Relaxed surfaces of TiZnSb2 (I-42d)

Miller indices refer to the conventional cell with roughly a = 6.0 Å, c = 12.1 Å. A slab's termination, or an adsorbate's site, needn't be the most stable one. Unless it was free, the lattice is the bulk crystal's, which may come from another functional.

A (103) slab (32 Sb, 16 Ti and 16 Zn atoms), relaxed in r2SCAN+rVV10 with the first 22 atoms held:
64
Lattice="11.5321 0 0 3.315 11.9132 0 0 0 28.317" pbc="T T F"
Zn 12.255 3.008 12.031
Zn 13.913 8.964 12.031
Sb 3.187 3.907 12.456
Sb 4.844 9.863 12.456
Zn 4.832 1.864 12.882
Zn 6.489 7.821 12.882
Sb 7.285 2.786 13.318
Sb 8.942 8.743 13.318
Ti 8.94 0.721 13.733
Ti 10.598 6.678 13.733
Sb 11.414 1.657 14.158
Sb 13.072 7.614 14.158
Ti 3.174 5.535 14.584
Ti 4.832 11.491 14.584
Sb 4.001 0.491 14.999
Sb 5.659 6.448 14.999
Zn 7.283 4.391 15.435
Zn 8.94 10.348 15.435
Sb 9.746 5.29 15.861
Sb 11.404 11.247 15.861
Zn 11.392 3.248 16.286
Zn 13.049 9.205 16.286
Sb 5.816 10.524 7.879
Sb 3.549 3.947 8.32
Ti 3.224 1.23 8.432
Sb 8.411 3.021 9.019
Sb 10.064 8.94 9.057
Sb 3.184 11.072 9.163
Zn 5.934 3.839 9.298
Sb 0.919 1.865 9.627
Sb 2.44 7.66 9.709
Zn 7.54 9.586 9.818
Ti 4.899 8.88 9.957
Ti 4.027 5.579 10.348
Sb 6.574 6.739 10.348
Sb 4.982 0.596 10.445
Ti 5.681 11.631 10.591
Zn 7.636 1.439 10.931
Zn 9.367 7.235 10.896
Ti 7.895 4.451 11.144
Ti 9.791 10.331 11.214
Sb 12.378 11.166 11.5
Sb 10.458 4.958 11.737
Sb 2.365 4.162 16.704
Sb 4.108 9.995 16.669
Ti 4.189 2.217 17.144
Ti 6.124 8.168 17.202
Zn 3.972 6.158 17.291
Zn 6.314 11.299 17.403
Ti 8.373 1.27 17.726
Sb 6.562 3.357 17.866
Ti 9.821 7.092 18.005
Sb 8.401 9.466 17.976
Ti 10.959 10.391 18.364
Zn 5.757 0.453 18.583
Sb 12.302 8.022 18.562
Sb 10.729 2.357 18.708
Zn 7.292 5.997 18.735
Sb 13.572 11.4 19.074
Sb 3.25 1.158 19.307
Sb 5.017 7.242 19.367
Ti 8.409 3.017 19.866
Sb 9.472 5.504 20.096
Sb 7.784 0.363 20.454

A (103) slab (16 Sb, 8 Ti and 8 Zn atoms), relaxed in r2SCAN+rVV10 with the first 12 atoms held:
32
Lattice="6.1829 0 0 -3.0915 11.11 0 0 0 27.8808" pbc="T T F"
Zn 3.091 4.155 11.605
Sb 1.546 6.271 12.041
Ti 3.091 8.42 12.456
Sb 1.526 10.552 12.882
Ti 0 1.575 13.307
Sb 4.637 3.723 13.722
Zn 0 5.839 14.158
Sb -1.526 7.972 14.584
Zn 0 10.104 15.01
Sb 1.546 1.11 15.446
Ti 3.091 3.259 15.861
Sb 1.526 5.391 16.286
Sb 1.452 7.289 7.703
Sb 4.495 0.744 8.519
Zn 2.38 9.473 8.835
Ti 0.047 2.617 8.866
Sb 4.744 4.65 9.52
Zn 3.035 6.738 9.724
Ti 0.037 6.881 9.864
Sb -1.587 9.022 10.307
Zn 3.212 0.171 10.762
Sb 1.445 2.114 11.091
Ti 3.162 7.455 16.784
Sb 1.531 9.567 17.085
Zn 0.004 0.552 17.584
Sb 4.772 2.769 17.844
Zn -0.016 5 18.459
Sb -1.573 7.099 18.989
Ti 0.165 9.044 19.327
Sb 1.717 0.017 19.541
Ti 3.342 2.122 20.005
Sb 1.653 3.927 20.156

A (101) slab (24 Sb, 12 Ti and 12 Zn atoms), relaxed in r2SCAN+rVV10 with the first 22 atoms held:
48
Lattice="7.5188 0 0 -2.4344 11.2722 0 0 0 31.2547" pbc="T T F"
Zn 4.977 4.538 12.178
Zn 0 10.174 12.178
Sb 1.182 1.141 12.868
Sb 3.724 6.777 12.868
Zn 6.194 0.598 13.558
Zn 1.217 6.234 13.558
Sb 4.958 2.851 14.231
Sb -0.019 8.487 14.231
Ti 2.434 2.293 14.938
Ti 4.977 7.929 14.938
Sb 1.198 4.568 15.627
Sb 3.74 10.204 15.627
Ti 6.194 3.989 16.317
Ti 1.217 9.625 16.317
Sb 2.4 0.613 17.024
Sb 4.942 6.25 17.024
Zn 7.411 0.049 17.697
Zn 2.434 5.685 17.697
Sb 6.159 2.288 18.386
Sb 1.182 7.924 18.386
Zn 3.652 1.744 19.076
Zn -1.325 7.38 19.076
Sb 0.951 11.162 7.941
Sb 1.175 8.339 8.597
Sb -0.375 1.863 9.061
Zn 1.478 0.088 9.828
Ti 4.689 1.17 9.841
Sb 3.806 3.734 9.88
Zn 2.265 5.772 10.236
Ti 3.493 8.187 10.341
Sb -1.165 8.67 10.264
Ti 1.33 2.879 10.752
Sb -0.011 5.133 11.456
Ti 1.244 7.862 11.55
Sb 2.643 10.43 11.634
Sb 4.558 9.571 19.605
Sb 2.502 4.112 19.814
Ti 3.623 6.805 20.034
Ti -0.025 3.43 20.495
Sb 5.681 5.309 20.88
Ti 2.023 8.696 20.929
Sb 0.951 11.26 21.087
Zn -0.707 7.787 21.61
Ti -1.47 10.366 21.783
Sb 1.384 5.931 21.879
Zn 3.375 10.963 21.876
Sb 0.071 1.521 22.38
Sb 4.194 8.35 22.7

A (101) slab (24 Sb, 12 Ti and 12 Zn atoms), relaxed in r2SCAN+rVV10 with the first 24 atoms held:
48
Lattice="7.5188 0 0 -2.4344 11.2722 0 0 0 31.9445" pbc="T T F"
Zn 4.977 4.538 12.178
Zn 0 10.174 12.178
Sb 1.182 1.141 12.868
Sb 3.724 6.777 12.868
Zn 6.194 0.598 13.558
Zn 1.217 6.234 13.558
Sb 4.958 2.851 14.231
Sb -0.019 8.487 14.231
Ti 2.434 2.293 14.938
Ti 4.977 7.929 14.938
Sb 1.198 4.568 15.627
Sb 3.74 10.204 15.627
Ti 6.194 3.989 16.317
Ti 1.217 9.625 16.317
Sb 2.4 0.613 17.024
Sb 4.942 6.25 17.024
Zn 7.411 0.049 17.697
Zn 2.434 5.685 17.697
Sb 6.159 2.288 18.386
Sb 1.182 7.924 18.386
Zn 3.652 1.744 19.076
Zn -1.325 7.38 19.076
Sb 2.415 3.998 19.749
Sb 4.958 9.634 19.749
Sb 0.814 2.071 8.845
Sb 2.552 10.481 9.072
Zn 2.712 0.402 9.756
Sb -1.415 9.319 10.057
Sb 1.116 7.272 10.319
Sb 4.737 2.394 10.528
Ti 3.636 8.306 10.502
Ti 6.952 0.563 10.607
Ti 2.131 2.945 10.944
Sb 0.138 4.83 11.569
Ti -1.089 7.298 12.022
Sb 2.556 10.22 11.953
Ti 3.67 6.646 19.868
Ti -0.158 3.615 20.408
Ti 2.273 9.239 20.542
Sb 5.916 5.775 21.202
Sb 3.599 0.362 21.289
Zn 6.096 0.319 21.645
Ti -1.257 10.804 21.976
Sb 2.358 7.158 22.256
Zn -0.25 7.804 22.256
Sb 0.34 2.024 22.466
Zn 4.092 9.117 22.621
Sb -1.296 9.3 24.118
